Relaxed structures: Fm-3m Pt(111) on P-31c Ti6O(0001)

13 cells of Pt(111) on 4 of Ti6O(0001), with [13-4] along [11-20]; the film is strained by +1.6% and +1.6% in the plane and −1.9% along its normal. The learned potential PET-MAD placed the film on the substrate, for up to three pairs of terminations. DFT then relaxed up to 6 Å on each side of the interface, with the rest of the substrate held and the rest of the film rigid, and the same atoms of each slab alone.

The interface (O12Pt78Ti72), relaxed in r2SCAN+rVV10:
162
Lattice="10.1944 0 0 -5.0972 8.8286 0 0 0 40.32" pbc="T T F"
O 2.544 1.468 7.186
O 7.641 1.468 7.186
O -0.004 5.883 7.186
O 5.093 5.883 7.186
Ti 3.371 0.051 8.192
Ti 8.468 0.051 8.192
Ti 0.902 1.464 8.191
Ti 5.999 1.464 8.191
Ti 3.365 2.892 8.194
Ti 8.462 2.892 8.194
Ti 0.822 4.465 8.192
Ti 5.919 4.465 8.192
Ti -1.647 5.879 8.191
Ti 3.45 5.879 8.191
Ti 0.816 7.306 8.194
Ti 5.914 7.306 8.194
Ti -0.844 1.482 10.42
Ti 4.253 1.482 10.42
Ti 1.679 2.94 10.417
Ti 6.776 2.94 10.417
Ti -0.842 4.396 10.419
Ti 4.255 4.396 10.419
Ti -3.393 5.896 10.42
Ti 1.704 5.896 10.42
Ti -0.869 7.355 10.417
Ti 4.228 7.355 10.417
Ti -3.391 8.81 10.419
Ti 1.707 8.81 10.419
O -0.001 2.943 11.634
O 5.096 2.943 11.634
O -2.55 7.358 11.634
O 2.547 7.358 11.634
Ti 0.835 1.484 12.87
Ti 5.932 1.484 12.87
Ti -1.681 2.949 12.87
Ti 3.416 2.949 12.87
Ti 0.846 4.395 12.87
Ti 5.943 4.395 12.87
Ti -1.714 5.899 12.87
Ti 3.383 5.899 12.87
Ti -4.229 7.364 12.87
Ti 0.868 7.364 12.87
Ti -1.703 8.809 12.87
Ti 3.394 8.809 12.87
Ti 1.716 0.025 15.114
Ti 6.8 0.027 15.104
Ti 4.236 1.476 15.12
Ti 9.334 1.477 15.103
Ti 1.726 2.935 15.118
Ti 6.811 2.941 15.104
Ti -0.839 4.438 15.109
Ti 4.251 4.436 15.114
Ti 1.682 5.885 15.111
Ti 6.779 5.878 15.114
Ti -0.837 7.349 15.113
Ti 4.267 7.348 15.104
O 7.651 1.484 16.33
O 0.002 5.883 16.349
O 5.093 5.893 16.345
O 2.563 1.482 16.358
Ti 3.42 0.038 17.599
Ti 8.489 0.018 17.551
Ti 0.862 1.454 17.578
Ti 5.997 1.466 17.59
Ti 3.376 2.933 17.643
Ti 8.482 2.924 17.581
Ti 0.838 4.407 17.595
Ti 5.899 4.449 17.603
Ti -1.674 5.888 17.601
Ti 3.405 5.936 17.581
Ti 0.848 7.344 17.576
Ti 5.929 7.359 17.581
Ti 9.317 1.431 19.829
Ti 6.768 3.087 19.808
Ti -0.909 4.382 19.815
Ti 1.606 5.807 19.804
Ti -3.399 5.965 19.812
Ti -0.787 7.345 19.809
Ti 4.222 7.422 19.834
Ti -3.272 8.805 19.808
Ti 1.766 8.822 19.837
Ti 4.434 1.526 19.863
Ti 1.639 2.789 19.866
Ti 4.12 4.548 19.86
Pt 0.834 0.687 21.929
Pt 6.676 1.865 21.929
Pt -0.694 2.875 21.932
Pt 7.444 4.638 21.895
Pt -0.068 5.622 21.884
Pt 2.72 6.339 21.926
Pt 5.381 6.58 21.93
Pt -2.253 7.429 21.892
Pt 0.433 8.282 21.928
Pt 8.513 0.021 21.982
Pt 3.392 1.365 21.999
Pt 4.797 3.741 22.003
Pt 2.052 3.773 21.999
Pt 5.3 0.948 24.234
Pt 8.203 1.632 24.247
Pt 0.735 2.333 24.234
Pt 4.211 5.608 24.23
Pt 2.176 7.777 24.244
Pt 2.544 0.189 24.294
Pt 3.418 2.961 24.294
Pt 6.252 3.594 24.294
Pt -1.235 4.348 24.265
Pt 1.451 5.101 24.293
Pt -3.25 6.3 24.268
Pt -0.555 7.064 24.266
Pt 4.964 8.325 24.251
Pt 6.934 0.508 26.475
Pt -0.492 1.15 26.479
Pt 2.225 1.836 26.502
Pt 4.982 2.514 26.5
Pt 7.755 3.189 26.509
Pt 0.289 3.887 26.502
Pt 3.011 4.566 26.501
Pt 5.747 5.213 26.497
Pt -1.697 5.916 26.509
Pt 1.039 6.632 26.512
Pt 3.771 7.263 26.475
Pt -3.684 7.923 26.512
Pt -0.927 8.645 26.501
Pt 8.489 0.031 28.697
Pt 1.039 0.71 28.697
Pt 3.784 1.389 28.697
Pt 6.528 2.069 28.697
Pt -0.921 2.748 28.697
Pt 1.823 3.427 28.697
Pt 4.568 4.106 28.697
Pt 7.313 4.785 28.697
Pt -0.137 5.464 28.697
Pt 2.607 6.143 28.697
Pt 5.352 6.822 28.697
Pt -2.098 7.502 28.697
Pt 0.647 8.181 28.697
Pt 2.608 0.259 30.9
Pt 5.353 0.938 30.9
Pt 8.097 1.617 30.9
Pt 0.647 2.296 30.9
Pt 3.392 2.975 30.9
Pt 6.137 3.654 30.9
Pt -1.313 4.333 30.9
Pt 1.432 5.012 30.9
Pt 4.176 5.691 30.9
Pt -3.273 6.371 30.9
Pt -0.529 7.05 30.9
Pt 2.216 7.729 30.9
Pt 4.96 8.408 30.9
Pt 6.921 0.488 33.142
Pt -0.529 1.167 33.142
Pt 2.216 1.846 33.142
Pt 4.96 2.526 33.142
Pt 7.705 3.205 33.142
Pt 0.255 3.884 33.142
Pt 3 4.563 33.142
Pt 5.745 5.242 33.142
Pt -1.705 5.921 33.142
Pt 1.04 6.6 33.142
Pt 3.784 7.279 33.142
Pt -3.666 7.958 33.142
Pt -0.921 8.638 33.142

The strained slab of Fm-3m Pt(111) alone (Pt78), relaxed in r2SCAN+rVV10:
78
Lattice="10.1944 0 0 -5.0972 8.8286 0 0 0 25.6" pbc="T T F"
Pt 8.49 0.038 7.279
Pt 1.04 0.717 7.279
Pt 3.785 1.397 7.279
Pt 6.529 2.076 7.279
Pt -0.92 2.755 7.279
Pt 1.824 3.434 7.279
Pt 4.569 4.113 7.279
Pt 7.314 4.792 7.279
Pt -0.136 5.471 7.279
Pt 2.608 6.15 7.279
Pt 5.353 6.83 7.279
Pt -2.097 7.509 7.279
Pt 0.648 8.188 7.279
Pt 2.612 0.258 9.521
Pt 5.357 0.937 9.521
Pt 8.102 1.617 9.521
Pt 0.652 2.296 9.521
Pt 3.397 2.975 9.521
Pt 6.141 3.654 9.521
Pt -1.309 4.333 9.521
Pt 1.436 5.012 9.521
Pt 4.181 5.691 9.521
Pt -3.269 6.37 9.521
Pt -0.524 7.05 9.521
Pt 2.22 7.729 9.521
Pt 4.965 8.408 9.521
Pt 6.934 0.487 11.713
Pt -0.516 1.166 11.713
Pt 2.229 1.845 11.713
Pt 4.973 2.524 11.713
Pt 7.718 3.204 11.713
Pt 0.268 3.883 11.713
Pt 3.013 4.562 11.713
Pt 5.758 5.241 11.713
Pt -1.692 5.92 11.713
Pt 1.052 6.599 11.713
Pt 3.797 7.278 11.713
Pt -3.653 7.957 11.713
Pt -0.908 8.636 11.713
Pt 8.506 0.037 13.902
Pt 1.056 0.716 13.902
Pt 3.801 1.395 13.902
Pt 6.546 2.075 13.902
Pt -0.904 2.754 13.902
Pt 1.84 3.433 13.902
Pt 4.585 4.112 13.902
Pt 7.33 4.791 13.902
Pt -0.12 5.47 13.902
Pt 2.625 6.149 13.902
Pt 5.369 6.828 13.902
Pt -2.081 7.508 13.902
Pt 0.664 8.187 13.902
Pt 2.625 0.264 16.105
Pt 5.37 0.944 16.105
Pt 8.114 1.623 16.105
Pt 0.665 2.302 16.105
Pt 3.409 2.981 16.105
Pt 6.154 3.66 16.105
Pt -1.296 4.339 16.105
Pt 1.449 5.018 16.105
Pt 4.194 5.697 16.105
Pt -3.256 6.377 16.105
Pt -0.512 7.056 16.105
Pt 2.233 7.735 16.105
Pt 4.978 8.414 16.105
Pt 6.938 0.494 18.347
Pt -0.512 1.173 18.347
Pt 2.233 1.852 18.347
Pt 4.978 2.531 18.347
Pt 7.722 3.211 18.347
Pt 0.273 3.89 18.347
Pt 3.017 4.569 18.347
Pt 5.762 5.248 18.347
Pt -1.688 5.927 18.347
Pt 1.057 6.606 18.347
Pt 3.801 7.285 18.347
Pt -3.648 7.964 18.347
Pt -0.904 8.644 18.347
